Relaxed structures: Pd7Ga3 with Fe on 7 of 14 Pd sites and Bi on 1 of 6 Ga sites

The cell and atoms relaxed within their starting symmetry. The learned potential PET-MAD chose the sites of any additives.

The crystal (BiFe7Ga5Pd7), relaxed in r2SCAN:
20
Lattice="6.6639 -0.0031 0.19 1.9076 6.4413 0.2022 2.7486 -0.4293 6.7596" pbc="T T T"
Bi 4.372 3.148 0.246
Fe 2.074 4.244 1.42
Fe 4.178 5.712 1.409
Pd 6.814 2.5 1.493
Pd 4.388 0.715 1.705
Ga 2.174 1.667 2.71
Pd 6.833 0.048 2.896
Ga 6.459 4.809 2.908
Pd 4.278 3.289 3.082
Ga 4.894 1.071 4.207
Pd 4.545 5.875 4.225
Pd 6.885 2.737 4.262
Ga 9.01 4.367 4.448
Pd 9.404 1.944 5.424
Fe 6.972 0.151 5.615
Fe 4.682 3.646 5.736
Fe 6.805 5.27 5.721
Fe 4.929 1.041 6.782
Ga 9.347 -0.295 6.93
Fe 9.284 4.5 7.051
